Relaxed point defects in ZrPdBi (F-43m)

Each is one defect in a periodic cell, named by the atoms that it adds and removes. Nearby atoms may have rearranged, and its site needn't be the most stable one. Unless it was free, the lattice is the bulk crystal's, which may come from another functional.

One Zr vacancy (Bi16Pd16Zr15), relaxed in r2SCAN:
47
Lattice="-6.5072 6.5072 -6.5072 6.5072 6.5072 -6.5072 6.5072 -6.5072 -6.5072" pbc="T T T"
Zr 3.275 3.275 -12.982
Bi 6.507 3.254 -13.014
Bi 3.254 6.507 -13.014
Pd 8.182 1.582 -11.432
Pd 1.582 8.182 -11.432
Pd 1.727 1.727 -11.288
Pd 4.925 4.925 -11.34
Bi 0 0 -9.92
Bi 6.507 0 -9.761
Zr 6.539 3.232 -9.782
Bi 0 6.507 -9.761
Zr 3.232 6.539 -9.782
Zr 3.275 0.032 -9.739
Zr 9.739 -0.032 -9.739
Zr 0.032 3.275 -9.739
Bi 3.309 3.309 -9.706
Zr -0.032 9.739 -9.739
Pd 1.582 -1.582 -8.182
Pd -1.582 1.582 -8.182
Pd 8.089 -1.675 -8.089
Pd 4.925 1.675 -8.089
Pd 1.675 4.925 -8.089
Pd -1.675 8.089 -8.089
Bi 6.507 -3.413 -6.507
Zr 3.232 -3.232 -6.539
Zr 0 0 -6.507
Bi 3.254 0 -6.507
Zr 6.507 0 -6.507
Zr -3.232 3.232 -6.539
Zr 3.232 3.232 -6.475
Bi 0 3.254 -6.507
Bi 6.507 3.413 -6.507
Bi -3.413 6.507 -6.507
Zr 0 6.507 -6.507
Bi 3.413 6.507 -6.507
Pd 4.925 -1.675 -4.925
Pd -1.675 4.925 -4.925
Pd 1.582 1.582 -4.832
Pd 4.78 4.78 -4.78
Bi 3.309 -3.309 -3.309
Zr 3.275 -0.032 -3.275
Bi -3.309 3.309 -3.309
Zr -0.032 3.275 -3.275
Bi 3.198 3.198 -3.198
Bi 0 0 -3.094
Pd 1.727 -1.727 -1.727
Pd -1.727 1.727 -1.727
